Relaxed structures from a DFT study of these cases:
- Pd (Fm-3m)
- pseudomorphic Pd on TiN(111), with a full layer of O in the places of the next N

They can include metastable forms and reference structures, such as a clean host or a free molecule. Learned potentials proposed many of the starting structures, and made any amorphous part.

Whole layers (N3O2PdTi4), relaxed in r2SCAN+rVV10 with the first 4 atoms held:
10
Lattice="2.5869 -1.4935 0 0 2.9871 0 0 0 31.2" pbc="T T F"
O 0 0 2
Ti 1.725 0 2.95
N 0.862 1.494 4.17
Ti 0 0 5.389
N 1.725 0 6.609
Ti 0.862 1.494 7.817
N 0 0 9.052
Ti 1.725 0 10.291
O 0.862 1.494 11.238
Pd 1.725 0 13.284

Whole layers (N3O2PdTi4, net moment 0.6 μB), relaxed in r2SCAN+rVV10 with the first 4 atoms held:
10
Lattice="2.5869 -1.4935 0 0 2.9871 0 0 0 31.2" pbc="T T F"
O 0 0 2
Ti 1.725 0 2.95
N 0.862 1.494 4.17
Ti 0 0 5.389
N 1.725 0 6.612
Ti 0.862 1.494 7.831
N 0 0 9.055
Ti 1.724 0 10.26
O 0.862 1.493 11.285
Pd 0.863 1.494 13.409

Whole layers (N3O2PdTi4), relaxed in PBEsol with the first 4 atoms held:
10
Lattice="2.5869 -1.4935 0 0 2.9871 0 0 0 31.2" pbc="T T F"
O 0 0 2
Ti 1.725 0 2.95
N 0.862 1.494 4.17
Ti 0 0 5.389
N 1.725 0 6.598
Ti 0.862 1.494 7.802
N 0 0 9.017
Ti 1.724 0 10.218
O 0.862 1.494 11.238
Pd 0.862 1.494 13.321

Whole layers (N3O2PdTi4), relaxed in rev-vdW-DF2 with the first 4 atoms held:
10
Lattice="2.5869 -1.4935 0 0 2.9871 0 0 0 31.2" pbc="T T F"
O 0 0 2
Ti 1.725 0 2.95
N 0.862 1.494 4.17
Ti 0 0 5.389
N 1.725 0 6.616
Ti 0.862 1.494 7.832
N 0 0 9.06
Ti 1.725 0 10.276
O 0.862 1.494 11.308
Pd 0.867 1.485 13.444

Whole layers (N3O2PdTi4, net moment 0.3 μB), relaxed in RPBE with the first 4 atoms held:
10
Lattice="2.5869 -1.4935 0 0 2.9871 0 0 0 31.2" pbc="T T F"
O 0 0 2
Ti 1.725 0 2.95
N 0.862 1.494 4.17
Ti 0 0 5.389
N 1.725 0 6.646
Ti 0.862 1.494 7.884
N 0 0 9.13
Ti 1.725 0 10.365
O 0.862 1.494 11.415
Pd 0.862 1.493 13.666

Whole layers (N3O2Pd2Ti4, net moment 1 μB), relaxed in r2SCAN+rVV10 with the first 4 atoms held:
11
Lattice="2.5869 -1.4935 0 0 2.9871 0 0 0 31.2" pbc="T T F"
O 0 0 2
Ti 1.725 0 2.95
N 0.862 1.494 4.17
Ti 0 0 5.389
N 1.725 0 6.609
Ti 0.863 1.494 7.825
N 0 0 9.058
Ti 1.724 0 10.261
O 0.863 1.494 11.273
Pd 0.864 1.491 13.454
Pd 2.586 -1.491 15.522

Whole layers (N3O2Pd2Ti4, net moment 0.9 μB), relaxed in r2SCAN+rVV10 with the first 4 atoms held:
11
Lattice="2.5869 -1.4935 0 0 2.9871 0 0 0 31.2" pbc="T T F"
O 0 0 2
Ti 1.725 0 2.95
N 0.862 1.494 4.17
Ti 0 0 5.389
N 1.725 0 6.609
Ti 0.862 1.494 7.825
N 0 0 9.058
Ti 1.724 0 10.26
O 0.862 1.494 11.275
Pd 0.861 1.497 13.455
Pd 1.724 0 15.526

Whole layers (N3O2Pd2Ti4, net moment 0.7 μB), relaxed in PBEsol with the first 4 atoms held:
11
Lattice="2.5869 -1.4935 0 0 2.9871 0 0 0 31.2" pbc="T T F"
O 0 0 2
Ti 1.725 0 2.95
N 0.862 1.494 4.17
Ti 0 0 5.389
N 1.724 0 6.596
Ti 0.862 1.494 7.801
N 0 0 9.021
Ti 1.724 0 10.213
O 0.862 1.494 11.231
Pd 0.86 1.495 13.365
Pd 2.584 1.495 15.422

Whole layers (N3O2Pd2Ti4, net moment 0.7 μB), relaxed in rev-vdW-DF2 with the first 4 atoms held:
11
Lattice="2.5869 -1.4935 0 0 2.9871 0 0 0 31.2" pbc="T T F"
O 0 0 2
Ti 1.725 0 2.95
N 0.862 1.494 4.17
Ti 0 0 5.389
N 1.725 0 6.614
Ti 0.862 1.494 7.832
N 0 0 9.064
Ti 1.724 0 10.271
O 0.862 1.494 11.298
Pd 0.861 1.494 13.476
Pd 2.586 -1.493 15.59

Whole layers (N3O2Pd2Ti4, net moment 0.8 μB), relaxed in RPBE with the first 4 atoms held:
11
Lattice="2.5869 -1.4935 0 0 2.9871 0 0 0 31.2" pbc="T T F"
O 0 0 2
Ti 1.725 0 2.95
N 0.862 1.494 4.17
Ti 0 0 5.389
N 1.725 0 6.644
Ti 0.862 1.494 7.883
N 0 0 9.135
Ti 1.724 0 10.362
O 0.862 1.494 11.406
Pd 0.862 1.494 13.721
Pd 2.586 -1.493 15.896

Whole layers (N3O2Pd3Ti4, net moment 1.4 μB), relaxed in r2SCAN+rVV10 with the first 4 atoms held:
12
Lattice="2.5869 -1.4935 0 0 2.9871 0 0 0 31.2" pbc="T T F"
O 0 0 2
Ti 1.725 0 2.95
N 0.862 1.494 4.17
Ti 0 0 5.389
N 1.725 0 6.611
Ti 0.862 1.494 7.828
N 0 0 9.056
Ti 1.725 0 10.26
O 0.863 1.493 11.274
Pd 0.865 1.491 13.44
Pd 0.004 2.984 15.523
Pd 0.866 1.491 17.578

Whole layers (N3O2Pd3Ti4, net moment 1.4 μB), relaxed in r2SCAN+rVV10 with the first 4 atoms held:
12
Lattice="2.5869 -1.4935 0 0 2.9871 0 0 0 31.2" pbc="T T F"
O 0 0 2
Ti 1.725 0 2.95
N 0.862 1.494 4.17
Ti 0 0 5.389
N 1.724 0 6.611
Ti 0.862 1.494 7.827
N 0 0 9.057
Ti 1.724 0 10.261
O 0.862 1.494 11.276
Pd 0.861 1.495 13.457
Pd 2.585 -1.492 15.521
Pd 1.723 0.002 17.56

Whole layers (N3O2Pd3Ti4, net moment 1.3 μB), relaxed in r2SCAN+rVV10 with the first 4 atoms held:
12
Lattice="2.5869 -1.4935 0 0 2.9871 0 0 0 31.2" pbc="T T F"
O 0 0 2
Ti 1.725 0 2.95
N 0.862 1.494 4.17
Ti 0 0 5.389
N 1.725 0 6.611
Ti 0.862 1.494 7.829
N 0 0 9.058
Ti 1.725 0 10.26
O 0.863 1.494 11.278
Pd 0.859 1.491 13.443
Pd 1.721 -0.002 15.527
Pd 0.859 1.491 17.584

Whole layers (N3O2Pd3Ti4, net moment 1.4 μB), relaxed in r2SCAN+rVV10 with the first 4 atoms held:
12
Lattice="2.5869 -1.4935 0 0 2.9871 0 0 0 31.2" pbc="T T F"
O 0 0 2
Ti 1.725 0 2.95
N 0.862 1.494 4.17
Ti 0 0 5.389
N 1.725 0 6.611
Ti 0.862 1.494 7.829
N 0 0 9.058
Ti 1.725 0 10.26
O 0.862 1.493 11.279
Pd 0.863 1.493 13.462
Pd 1.725 0 15.525
Pd 0.001 0 17.567

Whole layers (N3O2Pd3Ti4, net moment 1 μB), relaxed in PBEsol with the first 4 atoms held:
12
Lattice="2.5869 -1.4935 0 0 2.9871 0 0 0 31.2" pbc="T T F"
O 0 0 2
Ti 1.725 0 2.95
N 0.862 1.494 4.17
Ti 0 0 5.389
N 1.724 0 6.597
Ti 0.862 1.494 7.804
N 0 0 9.021
Ti 1.724 0 10.214
O 0.862 1.494 11.235
Pd 0.861 1.494 13.372
Pd 2.586 1.494 15.423
Pd 1.723 0 17.447

Whole layers (N3O2Pd3Ti4, net moment 1.1 μB), relaxed in rev-vdW-DF2 with the first 4 atoms held:
12
Lattice="2.5869 -1.4935 0 0 2.9871 0 0 0 31.2" pbc="T T F"
O 0 0 2
Ti 1.725 0 2.95
N 0.862 1.494 4.17
Ti 0 0 5.389
N 1.725 0 6.615
Ti 0.862 1.494 7.835
N 0 0 9.064
Ti 1.725 0 10.271
O 0.862 1.494 11.302
Pd 0.862 1.494 13.482
Pd 0 0 15.579
Pd 1.725 0 17.654

Whole layers (N3O2Pd3Ti4, net moment 1.3 μB), relaxed in RPBE with the first 4 atoms held:
12
Lattice="2.5869 -1.4935 0 0 2.9871 0 0 0 31.2" pbc="T T F"
O 0 0 2
Ti 1.725 0 2.95
N 0.862 1.494 4.17
Ti 0 0 5.389
N 1.724 0 6.645
Ti 0.862 1.494 7.885
N 0 0 9.134
Ti 1.724 0 10.36
O 0.862 1.494 11.408
Pd 0.862 1.494 13.709
Pd 2.586 -1.494 15.868
Pd 1.724 0 18.017
